Relaxed surfaces of Cu3Zr4 (I4/mmm)

Miller indices refer to the conventional cell with roughly a = 3.2 Å, c = 24.2 Å. A slab's termination, or an adsorbate's site, needn't be the most stable one. Unless it was free, the lattice is the bulk crystal's, which may come from another functional.

A (001) slab with H added as an adsorbate (24 Cu, 1 H and 32 Zr atoms, net moment 1.1 μB), relaxed in r2SCAN with the first 28 atoms held:
57
Lattice="6.478 0 0 0 6.478 0 0 0 37.6449" pbc="T T F"
Cu 1.619 1.619 6.394
Cu 4.858 1.619 6.394
Cu 1.619 4.858 6.394
Cu 4.858 4.858 6.394
Zr 0 0 7.94
Zr 3.239 0 7.94
Zr 0 3.239 7.94
Zr 3.239 3.239 7.94
Zr 1.619 1.619 10.099
Zr 4.858 1.619 10.099
Zr 1.619 4.858 10.099
Zr 4.858 4.858 10.099
Cu 0 0 11.791
Cu 3.239 0 11.791
Cu 0 3.239 11.791
Cu 3.239 3.239 11.791
Zr 1.619 1.619 13.457
Zr 4.858 1.619 13.457
Zr 1.619 4.858 13.457
Zr 4.858 4.858 13.457
Cu 0 0 15.098
Cu 3.239 0 15.098
Cu 0 3.239 15.098
Cu 3.239 3.239 15.098
Zr 1.619 1.619 16.74
Zr 4.858 1.619 16.74
Zr 1.619 4.858 16.74
Zr 4.858 4.858 16.74
Cu 0 0.014 18.391
Cu 3.239 0.015 18.422
Cu 0 3.225 18.391
Cu 3.239 3.224 18.422
Zr 1.612 1.619 20.114
Zr 4.866 1.619 20.114
Zr 1.611 4.858 20.098
Zr 4.867 4.858 20.098
Zr 3.239 3.247 22.246
Zr 3.239 6.47 22.246
Zr 0 3.245 22.28
Zr 0 6.472 22.28
Cu 1.718 1.619 23.939
Cu 4.76 1.619 23.939
Cu 1.71 4.858 23.979
Cu 4.768 4.858 23.979
Zr 0 0.018 25.562
Zr 0 3.221 25.562
Zr 3.239 0.012 25.695
Zr 3.239 3.227 25.695
Cu 1.42 4.858 27.277
Cu 5.058 4.858 27.277
Cu 1.371 1.619 27.354
Cu 5.107 1.619 27.354
Zr 3.239 0.038 28.689
Zr 3.239 3.201 28.689
Zr 0 3.332 29.024
Zr 0 6.385 29.024
H 0 4.858 30.37

A (001) slab with H added as an adsorbate (24 Cu, 1 H and 32 Zr atoms, net moment 1.7 μB), relaxed in r2SCAN with the first 28 atoms held:
57
Lattice="6.478 0 0 0 6.478 0 0 0 37.6449" pbc="T T F"
Cu 1.619 1.619 6.394
Cu 4.858 1.619 6.394
Cu 1.619 4.858 6.394
Cu 4.858 4.858 6.394
Zr 0 0 7.94
Zr 3.239 0 7.94
Zr 0 3.239 7.94
Zr 3.239 3.239 7.94
Zr 1.619 1.619 10.099
Zr 4.858 1.619 10.099
Zr 1.619 4.858 10.099
Zr 4.858 4.858 10.099
Cu 0 0 11.791
Cu 3.239 0 11.791
Cu 0 3.239 11.791
Cu 3.239 3.239 11.791
Zr 1.619 1.619 13.457
Zr 4.858 1.619 13.457
Zr 1.619 4.858 13.457
Zr 4.858 4.858 13.457
Cu 0 0 15.098
Cu 3.239 0 15.098
Cu 0 3.239 15.098
Cu 3.239 3.239 15.098
Zr 1.619 1.619 16.74
Zr 4.858 1.619 16.74
Zr 1.619 4.858 16.74
Zr 4.858 4.858 16.74
Cu 3.289 3.289 18.413
Cu 6.428 3.289 18.413
Cu 3.289 6.428 18.413
Cu 6.428 6.428 18.413
Zr 1.619 1.619 20.049
Zr 4.858 1.619 20.105
Zr 1.619 4.858 20.105
Zr 4.858 4.858 20.168
Zr 0.025 0.025 22.264
Zr 3.214 0.025 22.264
Zr 0.025 3.214 22.264
Zr 3.214 3.214 22.264
Cu 4.858 4.858 23.824
Cu 4.858 1.619 23.963
Cu 1.619 4.858 23.963
Cu 1.619 1.619 24.138
Zr 3.279 3.279 25.622
Zr 6.438 3.279 25.622
Zr 3.279 6.438 25.622
Zr 6.438 6.438 25.622
Cu 1.619 1.619 27.019
Cu 4.858 1.619 27.303
Cu 1.619 4.858 27.303
Cu 4.858 4.858 27.506
Zr 0.082 0.082 28.855
Zr 3.157 0.082 28.855
Zr 0.082 3.157 28.855
Zr 3.157 3.157 28.855
H 1.619 1.619 29.704

A (001) slab with H added as an adsorbate (24 Cu, 1 H and 32 Zr atoms, net moment 2.9 μB), relaxed in r2SCAN with the first 28 atoms held:
57
Lattice="6.478 0 0 0 6.478 0 0 0 37.6449" pbc="T T F"
Zr 0 0 6.313
Zr 3.239 0 6.313
Zr 0 3.239 6.313
Zr 3.239 3.239 6.313
Cu 1.619 1.619 7.846
Cu 4.858 1.619 7.846
Cu 1.619 4.858 7.846
Cu 4.858 4.858 7.846
Zr 0 0 9.531
Zr 3.239 0 9.531
Zr 0 3.239 9.531
Zr 3.239 3.239 9.531
Cu 1.619 1.619 11.198
Cu 4.858 1.619 11.198
Cu 1.619 4.858 11.198
Cu 4.858 4.858 11.198
Zr 0 0 12.891
Zr 3.239 0 12.891
Zr 0 3.239 12.891
Zr 3.239 3.239 12.891
Zr 1.619 1.619 15.047
Zr 4.858 1.619 15.047
Zr 1.619 4.858 15.047
Zr 4.858 4.858 15.047
Cu 0 0 16.74
Cu 3.239 0 16.74
Cu 0 3.239 16.74
Cu 3.239 3.239 16.74
Zr 4.869 4.858 18.335
Zr 1.624 1.619 18.441
Zr 4.869 1.619 18.448
Zr 1.598 4.858 18.448
Cu 3.393 3.416 20.052
Cu 3.393 6.301 20.052
Cu 6.271 3.399 20.153
Cu 6.271 6.318 20.153
Zr 1.599 1.619 21.484
Zr 4.756 1.619 21.714
Zr 1.611 4.858 21.695
Zr 4.799 4.858 21.908
Cu 0.094 0.171 23.23
Cu 0.094 3.068 23.23
Cu 2.969 0.153 23.427
Cu 2.969 3.086 23.427
Zr 4.789 1.619 25.042
Zr 1.407 4.858 25.031
Zr 4.755 4.858 25.019
Zr 1.432 1.619 25.149
Zr 3.12 3.266 27.118
Zr 3.12 6.451 27.118
Zr 6.309 3.244 27.345
Zr 6.309 6.473 27.345
Cu 1.692 1.619 28.714
Cu 4.475 1.619 28.792
Cu 1.663 4.858 28.773
Cu 4.509 4.858 28.828
H 6.342 1.619 28.873

A (001) slab (24 Cu and 32 Zr atoms, net moment 2 μB), relaxed in r2SCAN with the first 28 atoms held:
56
Lattice="6.478 0 0 0 6.478 0 0 0 37.6449" pbc="T T F"
Cu 1.619 1.619 6.394
Cu 4.858 1.619 6.394
Cu 1.619 4.858 6.394
Cu 4.858 4.858 6.394
Zr 0 0 7.94
Zr 3.239 0 7.94
Zr 0 3.239 7.94
Zr 3.239 3.239 7.94
Zr 1.619 1.619 10.099
Zr 4.858 1.619 10.099
Zr 1.619 4.858 10.099
Zr 4.858 4.858 10.099
Cu 0 0 11.791
Cu 3.239 0 11.791
Cu 0 3.239 11.791
Cu 3.239 3.239 11.791
Zr 1.619 1.619 13.457
Zr 4.858 1.619 13.457
Zr 1.619 4.858 13.457
Zr 4.858 4.858 13.457
Cu 0 0 15.098
Cu 3.239 0 15.098
Cu 0 3.239 15.098
Cu 3.239 3.239 15.098
Zr 1.619 1.619 16.74
Zr 4.858 1.619 16.74
Zr 1.619 4.858 16.74
Zr 4.858 4.858 16.74
Cu 0 0.007 18.388
Cu 3.239 0.009 18.427
Cu 0 3.232 18.388
Cu 3.239 3.23 18.427
Zr 1.608 1.619 20.11
Zr 4.87 1.619 20.11
Zr 1.608 4.858 20.101
Zr 4.87 4.858 20.101
Zr 3.239 3.243 22.24
Zr 3.239 6.474 22.24
Zr 0 3.242 22.286
Zr 0 6.475 22.286
Cu 1.749 1.619 23.951
Cu 4.729 1.619 23.951
Cu 1.75 4.858 23.977
Cu 4.728 4.858 23.977
Zr 0 0.006 25.529
Zr 0 3.233 25.529
Zr 3.239 0.008 25.724
Zr 3.239 3.231 25.724
Cu 1.402 1.619 27.317
Cu 5.076 1.619 27.317
Cu 1.424 4.858 27.278
Cu 5.054 4.858 27.278
Zr 3.239 0.01 28.748
Zr 3.239 3.229 28.748
Zr 0 3.27 28.944
Zr 0 6.447 28.944
